Relaxed structures: I4/mmm Pa(101) on P63/mmc Pt2B(0001)

6 cells of Pa(101) on 8 of Pt2B(0001), with [10-1] along [1-100]; the film is strained by +0.4% and −0.3% in the plane and −0.2% along its normal. The learned potential PET-MAD placed the film on the substrate, for up to three pairs of terminations. DFT then relaxed up to 6 Å on each side of the interface, with the rest of the substrate held and the rest of the film rigid, and the same atoms of each slab alone.

The strained slab of I4/mmm Pa(101) alone (Pa30), relaxed in r2SCAN+rVV10:
30
Lattice="0 5.0633 0 -11.6931 0 0 0 0 24" pbc="T T F"
Pa -9.033 0.617 7.323
Pa -5.137 0.618 7.324
Pa -1.242 0.617 7.323
Pa -11.106 3.22 7.306
Pa -7.211 3.22 7.306
Pa -3.313 3.219 7.306
Pa -11.041 0.249 9.685
Pa -7.144 0.248 9.686
Pa -3.246 0.248 9.686
Pa -9.115 2.777 9.655
Pa -5.217 2.777 9.656
Pa -1.32 2.777 9.657
Pa -11.056 2.184 12.13
Pa -7.158 2.184 12.13
Pa -3.26 2.184 12.13
Pa -9.107 4.716 12.13
Pa -5.209 4.716 12.13
Pa -1.312 4.716 12.13
Pa -9.145 1.787 14.612
Pa -5.247 1.787 14.612
Pa -1.35 1.787 14.612
Pa -11.094 4.319 14.612
Pa -7.196 4.319 14.612
Pa -3.299 4.319 14.612
Pa -11.107 1.711 17.021
Pa -7.21 1.711 17.021
Pa -3.312 1.711 17.021
Pa -9.158 4.243 17.021
Pa -5.261 4.243 17.021
Pa -1.363 4.243 17.021
